Relaxed structures from a DFT study of the aqueous equilibrium [MoOF3(OH)(H2O)] ⇌ [MoO2F3(H2O)]⁻ + H⁺

They can include metastable forms and fragments. Learned potentials proposed many of the starting structures.

A dissolved species (3 F, 3 H, 1 Mo and 3 O atoms, singlet), relaxed in B3LYP-D4 in a continuum of water:
10
pbc="F F F"
Mo -0.691 -0.602 0.116
F 0.293 -2.109 -0.498
F -0.912 -0.248 -1.727
F 0.252 -0.891 1.727
O -2.151 -1.315 0.476
O 1.417 0.36 -0.403
O -1.1 1.146 0.576
H -0.474 1.891 0.496
H 1.923 0.734 0.338
H 1.443 1.034 -1.102

A dissolved species (3 F, 1 H, 1 Mo and 2 O atoms, singlet), relaxed in B3LYP-D4 in a continuum of water:
7
pbc="F F F"
Mo -0.266 0.227 -0.028
F 0.334 0.414 -1.804
F -0.058 0.42 1.834
F 0.043 2.087 0
O -1.893 -0.019 -0.204
O 0.444 -1.464 0.049
H 1.397 -1.665 0.154

A dissolved species (3 F, 3 H, 1 Mo and 3 O atoms, singlet), relaxed in B3LYP-D4 in a continuum of water:
10
pbc="F F F"
Mo -0.261 -1.039 -0.061
F -1.759 -0.032 -0.646
F 1.501 -0.933 0.634
F -0.437 0.86 1.731
O -0.995 -1.869 1.216
O -0.096 -2.182 -1.285
O 0.629 0.79 -1.049
H -0.116 1.706 1.473
H 0.061 1.545 -1.281
H 1.473 1.154 -0.732

A dissolved species with 12 outer waters (3 F, 27 H, 1 Mo and 15 O atoms, singlet), relaxed in B3LYP-D4 in a continuum of water:
46
pbc="F F F"
Mo 1.072 -0.265 -1.196
F 2.596 -0.68 -2.288
F 0.124 -0.208 -2.834
F 2.405 0.158 0.086
O 0.668 -1.82 -0.724
O 1.647 1.84 -1.965
O -0.176 0.676 -0.253
H -0.235 1.684 0.06
H 1.979 2.45 -1.255
H 0.865 2.309 -2.36
O -0.856 -4.342 1.881
H -1.548 -3.779 1.445
H -1.329 -5.084 2.288
O -2.615 -2.555 0.815
H -2.214 -1.76 1.242
H -2.463 -2.43 -0.134
O 0.439 -2.233 3.204
H 1.325 -2.281 2.774
H -0.018 -3.038 2.874
O -2.538 1.476 -1.831
H -3.157 1.952 -1.257
H -1.966 0.979 -1.219
O -1.217 2.105 3.047
H -2.103 2.387 3.321
H -1.308 1.148 2.806
O 1.534 -4.713 0.549
H 1.869 -5.599 0.753
H 0.654 -4.662 0.993
O -1.276 -0.463 2.057
H -0.856 -0.141 1.234
H -0.594 -1.047 2.485
O -0.577 2.964 -3.023
H -1.344 2.512 -2.588
H -0.722 3.915 -2.903
O -0.35 2.979 0.69
H -1.008 3.533 0.24
H -0.722 2.765 1.596
O 2.32 3.479 0.088
H 1.399 3.467 0.43
H 2.489 4.402 -0.157
O 2.831 -2.647 1.826
H 2.457 -3.429 1.349
H 3.526 -3.009 2.396
O -0.177 1.98 -5.596
H -0.483 2.644 -6.232
H -0.349 2.381 -4.714

A dissolved species (3 F, 2 H, 1 Mo and 3 O atoms, charge -1, singlet), relaxed in B3LYP-D4 in a continuum of water:
9
pbc="F F F"
Mo -0.769 0.216 0.373
F 0.13 1.798 1.016
F -0.983 -1.603 -0.241
F 0.499 -0.661 1.639
O -1.215 0.917 -1.125
O -2.168 0.313 1.331
O 1.334 -0.029 -0.808
H 1.915 -0.71 -0.434
H 1.257 -0.24 -1.752

A dissolved species (3 F, 1 Mo and 2 O atoms, charge -1, singlet), relaxed in B3LYP-D4 in a continuum of water:
6
pbc="F F F"
Mo 0.052 -0.077 0.04
F -0.938 1.404 -0.734
F 0.166 1.184 1.498
F -0.393 -0.849 -1.673
O -0.615 -1.338 0.965
O 1.728 -0.324 -0.097

A dissolved species with 12 outer waters (3 F, 26 H, 1 Mo and 15 O atoms, charge -1, singlet), relaxed in B3LYP-D4 in a continuum of water:
45
pbc="F F F"
Mo -1.413 1.636 1.875
F 0.306 2.071 2.652
F -2.711 0.706 0.778
F -0.712 -0.293 2.178
O -1.659 3.191 1.206
O -2.326 1.658 3.306
O -0.19 1.226 0.035
H -0.131 0.349 -0.418
H 0.605 1.746 -0.232
O 1.805 -0.941 1.305
H 1.705 -0.989 0.341
H 0.907 -0.701 1.628
O 2.077 2.466 -0.82
H 2.523 2.244 0.032
H 2.216 1.679 -1.401
O -2.581 0.315 -2.007
H -2.2 1.128 -2.422
H -2.67 0.542 -1.061
O 2.335 -3.461 2.272
H 2.193 -2.551 1.91
H 3.105 -3.805 1.794
O -0.219 -1.051 -1.452
H -0.516 -1.685 -0.755
H -1.056 -0.677 -1.816
O 2.128 0.16 -2.344
H 2.884 -0.435 -2.238
H 1.35 -0.35 -2.023
O -1.436 2.569 -3.118
H -0.999 3.13 -2.429
H -0.714 2.289 -3.701
O -0.224 4.128 -1.163
H 0.636 3.671 -1.062
H -0.722 3.877 -0.361
O 2.909 1.621 1.69
H 2.674 0.676 1.549
H 2.11 1.965 2.132
O -1.313 -2.458 0.621
H -1.177 -1.733 1.267
H -0.877 -3.259 1.003
O -0.049 -4.66 1.668
H 0.853 -4.301 1.868
H 0.093 -5.33 0.982
O -3.479 -2.374 -1.149
H -3.285 -1.549 -1.628
H -2.754 -2.438 -0.489

A dissolved species with 12 outer waters (3 F, 26 H, 1 Mo and 15 O atoms, charge -1, singlet), relaxed in B3LYP-D4 in a continuum of water:
45
pbc="F F F"
Mo -1.117 1.61 0.008
F -0.336 3.329 -0.347
F -1.25 -0.214 0.569
F -0.183 1.826 1.746
O -1.349 1.248 -1.672
O -2.658 2.105 0.533
O 1.083 0.919 -0.381
H 1.352 0.147 0.197
H 1.339 0.678 -1.307
O 1.901 -1.076 1.191
H 1.477 -1.012 2.085
H 2.836 -0.78 1.305
O -0.376 -1.402 -2.54
H -0.902 -0.64 -2.232
H 0.472 -0.982 -2.794
O 0.038 2.177 -3.907
H -0.555 1.885 -3.18
H -0.431 1.944 -4.722
O -1.764 -3.357 1.197
H -0.949 -3.213 0.646
H -1.733 -4.291 1.454
O 0.674 -0.876 3.623
H -0.28 -1.15 3.552
H 1.056 -1.466 4.29
O 1.781 0.326 -2.952
H 2.708 0.367 -3.231
H 1.298 1.03 -3.454
O -3.916 1.242 -2.823
H -3.84 0.652 -3.588
H -3.02 1.238 -2.426
O 3.21 2.441 0.543
H 2.41 2.008 0.162
H 3.635 2.887 -0.206
O 0.451 -2.903 -0.338
H 1.031 -2.298 0.176
H 0.145 -2.368 -1.108
O 4.39 0.096 1.404
H 4.073 0.971 1.068
H 5.034 -0.208 0.746
O -1.915 -1.653 3.379
H -2.498 -0.899 3.136
H -1.897 -2.246 2.59
O -3.594 0.546 2.857
H -3.334 1.101 2.098
H -4.497 0.26 2.653

A dissolved species with 12 outer waters (3 F, 24 H, 1 Mo and 14 O atoms, charge -1, singlet), relaxed in B3LYP-D4 in a continuum of water:
42
pbc="F F F"
Mo -0.693 -1.799 1.13
F -2.363 -0.704 0.671
F -0.578 -0.519 2.572
F -0.941 -2.416 -0.685
O -1.523 -3.031 1.944
O 0.943 -2.285 1.214
O 1.766 0.959 3.087
H 2.238 0.906 2.228
H 1.029 0.328 2.989
O 0.137 0.127 -0.008
H 0.098 0.084 -1
H -0.418 0.913 0.235
O -2.875 2.751 -1.53
H -2.852 1.796 -1.798
H -2.294 3.204 -2.159
O 2.766 0.697 0.454
H 1.81 0.566 0.234
H 3.021 1.524 0.019
O 1.234 -2.437 -2.459
H 1.979 -2.238 -1.838
H 0.487 -2.66 -1.87
O 0.016 -0.025 -2.712
H 0.491 0.654 -3.214
H 0.535 -0.863 -2.805
O -0.111 3.033 2.88
H 0.618 2.374 2.942
H -0.662 2.723 2.127
O -1.669 2.331 5.048
H -1.858 3.143 5.539
H -1.111 2.623 4.284
O -1.652 2.002 0.808
H -2.069 2.402 0.005
H -2.188 1.208 0.996
O -2.706 0.055 -1.99
H -1.793 -0.022 -2.342
H -2.627 -0.25 -1.062
O 1.747 -4.4 -4.34
H 1.567 -3.692 -3.677
H 1.658 -3.961 -5.198
O 3.134 -1.92 -0.533
H 2.511 -2.219 0.158
H 3.198 -0.959 -0.346

A dissolved species with 12 outer waters (3 F, 24 H, 1 Mo and 14 O atoms, charge -1, singlet), relaxed in B3LYP-D4 in a continuum of water:
42
pbc="F F F"
Mo -0.645 -0.207 1.56
F -1.915 1.013 0.786
F -0.291 1.312 2.664
F -1.472 -1.376 0.25
O -0.903 -1.298 2.847
O 0.939 -0.413 0.974
O 0.567 3.694 0.247
H 0.307 3.288 -0.624
H 0.876 4.586 0.028
O 4.604 2.277 -0.758
H 3.895 2.191 -0.067
H 5.438 2.128 -0.286
O -4.964 -2.793 4.77
H -4.234 -2.971 4.132
H -4.53 -2.758 5.635
O 2.605 2.055 1.062
H 2.198 1.172 1.026
H 1.878 2.669 0.786
O 3.918 0.369 -2.567
H 4.435 -0.433 -2.393
H 4.246 1.037 -1.91
O -0.206 -1.399 -3.631
H -0.155 -0.939 -4.482
H 0.387 -0.886 -3.026
O -2.994 -3.272 2.874
H -2.532 -4.12 2.972
H -2.285 -2.601 2.899
O 1.304 0.075 -1.899
H 2.268 0.15 -2.12
H 1.259 -0.155 -0.953
O -2.707 1.835 -2.408
H -2.696 0.842 -2.383
H -3.031 2.06 -3.293
O -2.552 -0.884 -2.274
H -1.755 -1.093 -2.82
H -2.26 -1.059 -1.36
O -0.034 2.494 -2.091
H 0.438 1.63 -2.051
H -0.987 2.268 -2.211
O 0.789 -3.635 3.099
H 0.231 -2.838 3.036
H 0.566 -4.014 3.962

A dissolved species with 12 outer waters (3 F, 27 H, 1 Mo and 15 O atoms, singlet), relaxed in B3LYP-D4 in a continuum of water:
46
pbc="F F F"
Mo 0.034 1.667 1.196
F 0.711 2.669 -0.267
F 1.743 2.103 1.96
F -0.025 0.334 2.535
O -0.899 2.827 1.975
O 1.357 0.023 0.288
O -1.236 0.91 0.129
H 0.952 -0.877 0.427
H 1.472 0.085 -0.703
H -1.125 0.271 -0.702
O 3.93 -1.51 -2.173
H 3.971 -1.505 -1.182
H 3.854 -2.444 -2.42
O -1.005 -0.509 -1.93
H -1.32 -1.422 -1.842
H -0.036 -0.553 -2.145
O 1.597 -0.101 -2.35
H 2.449 -0.597 -2.44
H 1.635 0.729 -2.885
O -1.475 1.863 -3.475
H -1.906 2.385 -2.76
H -1.445 0.96 -3.104
O 3.903 -1.246 0.573
H 3.138 -0.635 0.572
H 3.545 -2.041 1.032
O -2.605 -1.016 4.02
H -2.737 -0.037 4.01
H -3.412 -1.376 4.417
O -2.655 3.069 -1.242
H -2.358 2.359 -0.641
H -3.622 2.999 -1.249
O 2.556 -3.299 1.911
H 2.71 -4.213 1.629
H 1.671 -3.065 1.547
O 1.237 2.267 -3.65
H 0.249 2.196 -3.629
H 1.468 2.324 -4.59
O 0.234 -2.392 0.689
H -0.693 -2.196 0.998
H 0.13 -2.861 -0.153
O -2.288 -1.705 1.388
H -2.323 -0.837 0.953
H -2.408 -1.497 2.349
O -2.899 1.738 3.957
H -3.782 2.006 3.658
H -2.29 2.148 3.318

A dissolved species with 12 outer waters (3 F, 26 H, 1 Mo and 15 O atoms, charge -1, singlet), relaxed in B3LYP-D4 in a continuum of water:
45
pbc="F F F"
Mo -2.23 -0.156 -0.941
F -1.394 1.577 -1.567
F -3.104 0.992 0.344
F -0.849 -0.906 -2.094
O -3.48 -0.198 -2.086
O -2.438 -1.6 -0.044
O -0.436 0.211 0.483
H -0.18 -0.502 1.131
H 0.409 0.534 0.067
O 1.313 -4.111 -0.575
H 1.559 -3.197 -0.858
H 2.052 -4.415 -0.026
O 2.803 3.053 1
H 2.359 3.807 0.532
H 2.397 3.029 1.88
O -3.817 3.727 0.142
H -3.763 2.758 0.221
H -2.877 3.977 0.02
O -0.979 3.858 -0.167
H -0.855 3.451 0.725
H -1.065 3.076 -0.756
O -2.22 -6.061 1.631
H -1.746 -5.222 1.419
H -2.221 -6.104 2.599
O 3.253 -2.273 -3.764
H 2.707 -2.022 -2.983
H 3.15 -3.234 -3.834
O 1.893 1.043 -0.576
H 2.262 1.739 0.03
H 1.734 1.501 -1.416
O 1.503 4.941 -0.472
H 1.478 5.845 -0.122
H 0.571 4.607 -0.4
O -0.695 2.422 2.171
H -0.638 1.595 1.639
H 0.184 2.521 2.566
O 0.232 -1.617 2.323
H 1.193 -1.739 2.364
H -0.12 -2.461 1.945
O -0.893 -3.726 0.989
H -0.132 -3.895 0.376
H -1.474 -3.087 0.528
O 1.729 -1.585 -1.554
H 0.804 -1.379 -1.804
H 2.02 -0.776 -1.085

A dissolved species with 12 outer waters (3 F, 26 H, 1 Mo and 15 O atoms, charge -1, singlet), relaxed in B3LYP-D4 in a continuum of water:
45
pbc="F F F"
Mo -1.721 -1.872 -0.702
F -0.864 -1.302 -2.405
F -2.802 -0.317 -1.017
F -0.143 -3.012 -0.584
O -2.764 -3.053 -1.355
O -2.042 -1.918 0.984
O -0.157 -0.275 -0.052
H 0.282 -0.533 0.805
H 0.584 -0.131 -0.704
O 1.054 3.502 -1.114
H 0.326 3.159 -0.547
H 0.943 3.023 -1.967
O 0.982 -0.946 2.284
H 0.572 -0.299 2.92
H 0.657 -1.818 2.559
O 2.591 -2.518 -1.019
H 2.95 -2.183 -0.164
H 1.661 -2.751 -0.828
O -3.534 2.105 1.233
H -2.604 2.279 0.948
H -3.806 2.904 1.71
O -2.733 -3.828 -4.108
H -2.763 -3.577 -3.163
H -3.35 -4.572 -4.179
O -0.86 2.314 0.57
H -0.65 1.372 0.347
H -0.453 2.452 1.44
O -0.328 0.775 3.893
H -1.239 0.572 3.55
H -0.169 1.702 3.662
O 1.949 0.074 -1.685
H 2.503 0.647 -1.102
H 2.287 -0.849 -1.589
O 3.127 1.998 -0.11
H 2.945 1.85 0.83
H 2.411 2.614 -0.414
O -2.745 0.032 2.903
H -2.501 -0.675 2.271
H -3.094 0.762 2.338
O 0.801 1.878 -3.386
H 1.243 1.131 -2.919
H 1.389 2.1 -4.124
O 3.536 -1.292 1.301
H 3.86 -0.442 0.967
H 2.67 -1.084 1.723

A dissolved species with 12 outer waters (3 F, 24 H, 1 Mo and 14 O atoms, charge -1, singlet), relaxed in B3LYP-D4 in a continuum of water:
42
pbc="F F F"
Mo 0.916 -0.402 1.474
F 0.473 1.234 2.658
F 2.708 0.276 1.636
F -0.997 -0.307 1.201
O 1.185 -1.359 0.087
O 0.943 -1.516 2.748
O 1.564 3.508 1.643
H 0.978 4.279 1.652
H 1.166 2.858 2.26
O -3.727 -1.902 -1.682
H -3.156 -1.138 -1.97
H -4.573 -1.504 -1.429
O -2.06 0.086 -2.447
H -1.159 -0.318 -2.519
H -1.971 0.787 -1.767
O 0.443 -1.058 -2.643
H 1.052 -0.294 -2.766
H 0.642 -1.34 -1.728
O 0.869 1.425 -0.051
H -0.057 1.648 -0.346
H 1.176 2.252 0.389
O 2.181 1.119 -2.482
H 1.992 1.908 -3.013
H 1.778 1.302 -1.602
O -1.662 2.167 -0.605
H -1.708 3.041 -1.021
H -1.872 2.313 0.355
O 1.994 -4.422 1.07
H 1.187 -4.381 0.502
H 2.018 -5.333 1.397
O -2.222 -2.713 0.464
H -1.819 -1.878 0.767
H -2.808 -2.444 -0.286
O -0.22 -4.242 -0.576
H -0.955 -3.694 -0.196
H -0.619 -5.106 -0.758
O -1.945 2.427 2.094
H -1.875 3.339 2.415
H -1.099 2.001 2.354
O 4.1 2.593 0.751
H 3.824 1.681 0.948
H 3.315 3.107 1.023

A dissolved species with 12 outer waters (3 F, 24 H, 1 Mo and 14 O atoms, charge -1, singlet), relaxed in B3LYP-D4 in a continuum of water:
42
pbc="F F F"
Mo 0.646 0.749 0.87
F 1.35 2.522 0.332
F 1.948 0.106 -0.366
F -0.808 1.849 1.516
O -0.325 -0.679 0.88
O 1.572 0.588 2.293
O -3.11 1.102 -0.972
H -3.239 0.459 -0.235
H -3.536 0.695 -1.741
O -3.094 -0.595 1.194
H -2.132 -0.775 1.127
H -3.525 -1.463 1.15
O 2.141 -3.247 -0.6
H 2.378 -2.85 0.268
H 1.165 -3.169 -0.662
O 4.414 1.029 2.46
H 4.739 0.128 2.315
H 3.443 0.937 2.428
O -0.608 -2.724 -0.942
H -0.676 -2.043 -0.238
H -1.351 -3.331 -0.798
O 2.752 -1.722 -2.805
H 2.613 -2.288 -2.003
H 2.995 -2.341 -3.51
O 2.929 -2.175 1.886
H 2.765 -2.785 2.622
H 2.493 -1.347 2.151
O -1.605 4.311 0.321
H -1.182 4.204 -0.558
H -1.362 3.493 0.791
O -0.425 1.145 -1.202
H -0.19 0.435 -1.864
H -1.419 1.115 -1.133
O -0.288 3.751 -2.121
H -0.256 2.798 -1.865
H -0.873 3.78 -2.893
O -3.544 0.964 3.473
H -4.254 0.545 3.981
H -3.416 0.378 2.694
O 0.096 -0.868 -2.918
H -0.275 -1.587 -2.362
H 1.055 -1.095 -2.965
